Relaxed structures: P63/m Si3N4(10-10) on R3c BiFeO3(11-20)

2 cells of Si3N4(10-10) on 1 of BiFeO3(11-20), with [0001] along [1-10-1]; the film is strained by +3.7% and −3.8% in the plane and −0.5% along its normal. The learned potential PET-MAD placed the film on the substrate, for up to three pairs of terminations. DFT then relaxed up to 6 Å on each side of the interface, with the rest of the substrate held and the rest of the film rigid, and the same atoms of each slab alone.

The strained slab of P63/m Si3N4(10-10) alone (48 N and 36 Si atoms), relaxed in r2SCAN+rVV10:
84
Lattice="5.5861 0 0 0.056 7.88 0 0 0 30.72" pbc="T T F"
N 0.181 2.604 6.574
N 2.974 2.604 6.574
N 0.206 5.479 6.738
N 2.999 5.479 6.738
N 1.553 0.117 6.822
N 4.346 0.117 6.822
Si 1.603 6.362 6.789
Si 4.396 6.362 6.789
Si 0.157 1.129 7.236
Si 2.95 1.129 7.236
Si 0.196 3.827 7.636
Si 2.989 3.827 7.636
N 1.593 4.071 8.626
N 4.385 4.071 8.626
N 0.155 1.117 8.998
N 2.948 1.117 8.998
Si 1.552 1.16 9.978
Si 4.345 1.16 9.978
Si 1.587 4.195 10.352
Si 4.38 4.195 10.352
N 0.192 5.089 10.806
N 2.985 5.089 10.806
N 1.599 7.574 10.934
N 4.392 7.574 10.934
N 1.567 2.575 11.009
N 4.36 2.575 11.009
Si 0.202 6.712 11.438
Si 2.995 6.712 11.438
Si 1.568 2.376 12.739
Si 4.361 2.376 12.739
N 0.17 1.51 13.241
N 2.963 1.51 13.241
N 0.202 6.512 13.159
N 2.995 6.512 13.159
N 1.58 4.004 13.375
N 4.373 4.004 13.375
Si 0.184 4.898 13.825
Si 2.978 4.898 13.825
Si 0.157 0.039 14.193
Si 2.95 0.039 14.193
N 1.553 0.048 15.174
N 4.346 0.048 15.174
N 0.185 5.096 15.546
N 2.978 5.096 15.546
Si 1.582 5.109 16.527
Si 4.375 5.109 16.527
Si 1.554 0.25 16.893
Si 4.347 0.25 16.893
N 0.158 1.147 17.338
N 2.951 1.147 17.338
N 1.571 3.639 17.484
N 4.365 3.639 17.484
N 1.593 6.517 17.562
N 4.386 6.517 17.562
Si 0.174 2.772 17.983
Si 2.967 2.772 17.983
Si 1.596 6.316 19.284
Si 4.389 6.316 19.284
N 0.175 2.573 19.711
N 2.968 2.573 19.711
N 0.199 5.455 19.792
N 2.992 5.455 19.792
N 1.549 0.061 19.919
N 4.342 0.061 19.919
Si 0.154 0.955 20.359
Si 2.947 0.955 20.359
Si 0.189 3.986 20.735
Si 2.982 3.986 20.735
N 1.586 4.023 21.72
N 4.379 4.023 21.72
N 0.15 1.102 22.087
N 2.943 1.102 22.087
Si 1.546 1.301 23.071
Si 4.339 1.301 23.071
Si 1.583 4.026 23.473
Si 4.376 4.026 23.473
N 0.188 5.02 23.908
N 2.981 5.02 23.908
Si 0.196 6.653 23.956
Si 2.989 6.653 23.956
N 1.593 7.531 23.953
N 4.386 7.531 23.953
N 1.558 2.536 24.146
N 4.351 2.536 24.146

The interface (14 Bi, 14 Fe, 48 N, 42 O and 36 Si atoms), relaxed in r2SCAN+rVV10:
154
Lattice="5.5861 0 0 0.056 7.88 0 0 0 51.84" pbc="T T F"
O 4.912 6.392 6.533
O 4.063 2.025 6.702
O 0.681 3.94 7.176
Bi 3.659 0.005 7.416
Bi 2.898 3.822 7.648
Fe 0.043 2.312 7.845
Fe 0.363 5.732 7.848
O 0.051 0.487 8.188
O 2.006 5.811 8.779
O 1.801 2.571 9.064
O 4.423 2.894 9.179
O 4.821 5.988 9.393
O 3.378 0.286 10.074
Fe 3.048 6.154 10.407
Bi 5.575 0.065 10.515
Fe 3.067 2.179 10.472
Bi 5.564 4.093 10.648
O 3.353 4.306 10.974
O 4.871 2.115 11.657
O 1.758 6.572 11.773
O 4.549 6.59 12
O 2.11 2.106 12.147
O 0.609 4.245 12.887
Bi 2.832 0.027 13.271
Fe 0.333 2.194 13.271
Bi 2.86 3.967 13.271
Fe 0.361 6.134 13.271
O 0.581 0.304 13.655
O 2.138 6.046 14.395
O 4.521 2.65 14.542
O 1.728 2.65 14.779
O 4.931 6.046 14.926
O 3.374 0.304 15.666
Bi 0.039 0.027 16.05
Fe 3.126 2.194 16.05
Bi 0.067 3.967 16.05
Fe 3.154 6.134 16.05
O 3.402 4.245 16.434
O 4.903 2.106 17.174
O 1.756 6.59 17.321
O 4.549 6.59 17.558
O 2.11 2.106 17.705
O 0.609 4.245 18.445
Bi 2.832 0.027 18.829
Fe 0.333 2.194 18.829
Bi 2.86 3.967 18.829
Fe 0.361 6.134 18.829
O 0.581 0.304 19.213
O 4.522 2.7 20.035
O 2.138 6.046 19.953
O 1.739 2.628 20.346
O 4.903 6.017 20.461
O 3.438 0.278 21.192
Bi 0.036 0.044 21.523
Bi 5.579 4.017 21.455
Fe 3.09 2.225 21.719
Fe 3.104 6.087 21.66
O 3.428 4.227 21.92
O 4.964 2.059 22.511
O 1.833 6.5 23.082
O 4.647 6.688 23.169
O 2.139 1.762 23.275
Fe 0.54 2.259 23.987
O 0.436 4.066 24.256
Fe 0.455 5.882 24.365
Bi 3.242 7.697 24.514
O 5.029 1.364 25.212
O 4.5 6.301 25.759
O 1.647 6.438 25.774
Bi 4.286 3.126 26.196
Si 1.6 6.338 27.408
Si 4.406 6.339 27.404
N 2.925 2.598 27.846
N 0.115 2.662 27.794
N 4.311 0.121 27.93
N 0.205 5.489 27.933
N 3.002 5.477 27.917
N 1.527 0.114 27.963
Si 0.129 1.034 28.397
Si 2.917 1 28.455
Si 0.177 4.001 28.869
Si 2.953 3.984 28.871
N 1.565 3.997 29.849
N 4.358 4.032 29.845
N 0.131 1.15 30.154
N 2.923 1.125 30.186
Si 1.521 1.151 31.153
Si 4.325 1.157 31.152
Si 1.56 4.176 31.563
Si 4.354 4.183 31.554
N 0.166 5.072 32.011
N 2.956 5.072 32.012
N 1.571 7.568 32.119
N 4.369 7.569 32.117
N 1.539 2.555 32.204
N 4.335 2.561 32.202
Si 0.176 6.703 32.623
Si 2.969 6.703 32.623
Si 1.542 2.367 33.924
Si 4.335 2.367 33.924
N 0.176 6.503 34.344
N 2.969 6.503 34.344
N 0.144 1.501 34.426
N 2.937 1.501 34.426
N 1.554 3.995 34.56
N 4.347 3.995 34.56
Si 0.158 4.889 35.01
Si 2.952 4.889 35.01
Si 0.13 0.03 35.378
Si 2.923 0.03 35.378
N 1.526 0.039 36.358
N 4.319 0.039 36.358
N 0.159 5.087 36.731
N 2.952 5.087 36.731
Si 1.556 5.1 37.712
Si 4.349 5.1 37.712
Si 1.528 0.241 38.078
Si 4.321 0.241 38.078
N 0.132 1.138 38.523
N 2.925 1.138 38.523
N 1.545 3.63 38.669
N 4.338 3.63 38.669
N 1.567 6.508 38.747
N 4.36 6.508 38.747
Si 0.148 2.763 39.168
Si 2.941 2.763 39.168
Si 1.57 6.307 40.469
Si 4.363 6.307 40.469
N 0.148 2.564 40.896
N 2.941 2.564 40.896
N 0.173 5.446 40.977
N 2.966 5.446 40.977
N 1.523 0.052 41.103
N 4.316 0.052 41.103
Si 0.128 0.946 41.544
Si 2.921 0.946 41.544
Si 0.163 3.977 41.92
Si 2.956 3.977 41.92
N 1.56 4.014 42.905
N 4.353 4.014 42.905
N 0.124 1.093 43.272
N 2.917 1.093 43.272
Si 1.52 1.292 44.256
Si 4.313 1.292 44.256
Si 1.557 4.017 44.658
Si 4.35 4.017 44.658
N 0.162 5.011 45.093
N 2.955 5.011 45.093
Si 0.169 6.644 45.141
Si 2.962 6.644 45.141
N 1.567 7.522 45.138
N 4.36 7.522 45.138
N 1.532 2.527 45.331
N 4.325 2.527 45.331

The interface (14 Bi, 14 Fe, 48 N, 42 O and 36 Si atoms), relaxed in r2SCAN+rVV10:
154
Lattice="5.5861 0 0 0.056 7.88 0 0 0 53.76" pbc="T T F"
O 1.236 6.651 7.411
O 1.953 2.045 7.766
Bi 2.511 0.028 8.41
O 0.556 4.12 8.413
Bi 2.807 3.88 8.665
Fe 0.474 5.918 8.902
Fe 0.45 2.299 9.026
O 0.591 0.458 9.337
O 2.131 5.901 9.91
O 4.46 2.699 10.006
O 1.821 2.822 10.333
O 4.902 6.094 10.347
O 3.373 0.312 11.171
Fe 3.163 2.195 11.533
Fe 3.128 6.19 11.494
Bi 0.006 0.077 11.553
Bi 5.613 4.102 11.633
O 3.432 4.306 11.951
O 4.884 2.174 12.655
O 1.757 6.551 12.817
O 4.549 6.59 13.017
O 2.11 2.106 13.164
O 0.609 4.245 13.904
Bi 2.832 0.027 14.288
Fe 0.333 2.194 14.288
Bi 2.86 3.967 14.288
Fe 0.361 6.134 14.288
O 0.581 0.304 14.672
O 2.138 6.046 15.412
O 4.521 2.65 15.559
O 1.728 2.65 15.796
O 4.931 6.046 15.943
O 3.374 0.304 16.683
Bi 0.039 0.027 17.067
Fe 3.126 2.194 17.067
Bi 0.067 3.967 17.067
Fe 3.154 6.134 17.067
O 3.402 4.245 17.451
O 4.903 2.106 18.192
O 1.756 6.59 18.338
O 4.549 6.59 18.575
O 2.11 2.106 18.722
O 0.609 4.245 19.463
Bi 2.832 0.027 19.846
Fe 0.333 2.194 19.846
Bi 2.86 3.967 19.846
Fe 0.361 6.134 19.846
O 0.581 0.304 20.23
O 2.138 6.046 20.971
O 4.577 2.599 21.221
O 1.725 2.696 21.327
O 4.915 5.999 21.506
O 3.268 0.331 22.173
Bi 5.516 4.118 22.523
Bi 5.474 0.196 22.577
Fe 2.969 2.28 22.734
Fe 3.034 6.144 22.701
O 3.381 4.236 22.959
O 1.431 6.428 23.589
O 4.505 1.855 24.096
O 4.361 6.759 24.147
O 1.692 1.776 24.167
Fe 0.29 6.078 24.992
O 0.21 4.271 25.28
Fe 0.275 2.448 25.403
Bi 3.017 0.641 25.493
O 1.315 6.93 26.305
O 4.621 1.834 26.79
O 1.761 1.966 26.801
Bi 1.983 5.141 27.266
Si 1.853 1.926 28.447
Si 4.659 1.93 28.428
N 0.557 5.607 28.847
N 3.259 2.792 28.948
N 3.338 5.668 28.901
N 1.891 0.271 28.988
N 4.675 0.276 29
N 0.465 2.781 28.964
Si 0.542 7.237 29.445
Si 3.342 7.271 29.503
Si 0.494 4.262 29.913
Si 3.307 4.276 29.918
N 1.899 4.222 30.888
N 4.694 4.26 30.896
N 0.539 7.115 31.201
N 3.335 7.14 31.234
Si 1.932 7.106 32.198
Si 4.736 7.111 32.2
Si 1.904 4.078 32.6
Si 4.697 4.085 32.61
N 0.505 3.19 33.058
N 3.301 3.19 33.059
N 1.889 0.693 33.163
N 4.686 0.694 33.166
N 1.922 5.701 33.247
N 4.718 5.706 33.25
Si 0.495 1.559 33.669
Si 3.288 1.559 33.669
Si 1.922 5.895 34.97
Si 4.715 5.895 34.97
N 0.495 1.759 35.39
N 3.288 1.759 35.39
N 0.527 6.761 35.472
N 3.32 6.761 35.472
N 1.91 4.267 35.607
N 4.703 4.267 35.607
Si 0.512 3.373 36.056
Si 3.306 3.373 36.056
Si 0.484 0.352 36.424
Si 3.277 0.352 36.424
N 1.881 0.343 37.405
N 4.675 0.343 37.405
N 0.512 3.175 37.777
N 3.305 3.175 37.777
Si 1.908 3.162 38.758
Si 4.701 3.162 38.758
Si 1.88 0.141 39.124
Si 4.673 0.141 39.124
N 0.539 7.124 39.569
N 3.332 7.124 39.569
N 1.918 4.632 39.715
N 4.712 4.632 39.715
N 1.897 1.754 39.793
N 4.69 1.754 39.793
Si 0.523 5.499 40.214
Si 3.316 5.499 40.214
Si 1.894 1.955 41.516
Si 4.687 1.955 41.516
N 0.522 5.698 41.942
N 3.316 5.698 41.942
N 0.498 2.816 42.023
N 3.291 2.816 42.023
N 1.885 0.33 42.15
N 4.678 0.33 42.15
Si 0.543 7.316 42.59
Si 3.336 7.316 42.59
Si 0.507 4.285 42.966
Si 3.301 4.285 42.966
N 1.904 4.248 43.951
N 4.697 4.248 43.951
N 0.547 7.169 44.319
N 3.34 7.169 44.319
Si 1.944 6.97 45.302
Si 4.737 6.97 45.302
Si 1.907 4.245 45.704
Si 4.7 4.245 45.704
N 0.509 3.251 46.14
N 3.302 3.251 46.14
N 1.897 0.74 46.184
N 4.69 0.74 46.184
Si 0.501 1.618 46.187
Si 3.295 1.618 46.187
N 1.932 5.735 46.377
N 4.725 5.735 46.377
